Relaxed point defects in Ba10CuB5N12 (C2/m)

Each is one defect in a periodic cell, named by the atoms that it adds and removes. Nearby atoms may have rearranged, and its site needn't be the most stable one. Unless it was free, the lattice is the bulk crystal's, which may come from another functional.

One Ba vacancy (B20Ba39Cu4N48, net moment 2 μB), relaxed in r2SCAN:
111
Lattice="8.2332 0 -8.2786 -8.3232 0 -8.2825 0 16.2593 0" pbc="T T T"
N -0.118 4.006 -15.299
N -0.178 12.135 -15.222
Ba -2.015 2.057 -14.473
Ba 1.875 10.014 -14.546
Ba 1.878 2.04 -14.384
Ba -1.932 5.922 -14.372
Ba 1.936 5.861 -14.261
Ba -2.288 10.157 -14.316
N 2.73 12.15 -12.525
N -0.026 14.864 -12.453
N -0.101 1.301 -12.4
N 2.81 3.977 -12.428
N -2.945 4.153 -12.414
N -0.034 6.828 -12.442
Cu 4.063 8.075 -12.402
B -0.068 8.172 -12.412
N -0.109 9.525 -12.388
Ba -0.068 12.194 -12.421
B 4.079 12.164 -12.408
B -0.067 16.216 -12.43
N -2.865 12.239 -12.317
N -4.084 8.196 -11.081
N 4.236 16.243 -11.089
N -3.823 0.27 -10.741
N 4.48 8.352 -10.717
Ba -2.071 2.269 -10.581
Ba 1.797 2.208 -10.469
Ba -2.013 6.089 -10.458
Ba 2.152 14.232 -10.526
Ba 1.88 6.072 -10.369
Ba -6.126 10.244 -10.445
Ba -6.142 14.369 -10.392
Ba 2.198 10.046 -10.33
Ba -2.01 14.375 -10.295
Ba -6.19 2.024 -10.192
Ba 6.166 2.042 -10.198
Ba 6.235 10.18 -10.206
Ba 6.272 14.33 -10.184
Ba -2.011 10.14 -10.111
N 0.043 12.254 -9.62
N -0.017 4.123 -9.542
N -7.027 8.257 -8.673
N -4.161 5.375 -8.581
N 1.24 16.213 -8.627
Ba 3.93 0.077 -8.408
N 1.738 8.041 -8.421
Ba -4.335 8.051 -8.381
N 4.049 13.535 -8.415
N -6.542 16.189 -8.435
N 3.921 2.733 -8.28
B -4.184 4.065 -8.282
B 4.094 4.065 -8.28
N 4.267 5.397 -8.279
Cu -0.047 8.11 -8.28
B -8.293 12.194 -8.289
B -4.184 12.194 -8.282
B -0.075 12.195 -8.274
B 4.094 12.194 -8.28
N -4.101 13.541 -8.314
B -0.052 16.189 -8.26
Ba -4.033 0.079 -8.182
B -0.081 4.043 -8.2
Ba 4.258 8.053 -8.151
N -4.267 10.848 -8.249
N 6.45 0.089 -8.139
N -1.826 8.199 -8.128
N 4.139 10.854 -8.144
N -4.207 2.755 -7.982
N 6.948 8.176 -7.932
N -1.342 16.132 -7.891
N -0.133 3.979 -6.85
N -0.197 12.127 -6.926
Ba -6.357 14.249 -6.452
Ba -2.178 6.105 -6.371
Ba 2.023 6.087 -6.361
Ba 1.916 10.059 -6.375
Ba 1.954 14.209 -6.353
Ba 2.043 1.983 -6.159
Ba -2.226 10.02 -6.171
Ba 5.99 14.342 -6.229
Ba -2.139 2.004 -6.089
Ba -2.242 14.145 -6.119
N -4.545 7.859 -5.822
N 3.708 16.037 -5.842
N 3.953 8.146 -5.47
N -4.284 16.192 -5.482
N 2.683 4.079 -4.254
N 2.76 12.191 -4.269
Cu 4.125 0.054 -4.157
B 4.035 4.109 -4.197
N 0.012 6.795 -4.202
B 0.008 8.145 -4.169
B 4.109 12.225 -4.152
N -0.057 1.335 -4.078
B -4.08 4.02 -4.083
Ba -0.023 4.065 -4.14
B 4.097 8.164 -4.135
N 0.016 9.496 -4.136
Ba -0.023 12.194 -4.14
N -0.061 14.893 -4.145
B -4.142 16.225 -4.145
B -0.053 16.244 -4.112
N -2.728 4.05 -4.027
N -2.805 12.198 -4.011
Ba 2.094 6.126 -2.191
Ba -2.088 6.147 -2.122
N 0.088 4.151 -1.431
N 0.152 12.261 -1.355
B 0.036 4.086 -0.08
Cu 0.002 0.02 0
B 0.007 8.2 -0.021
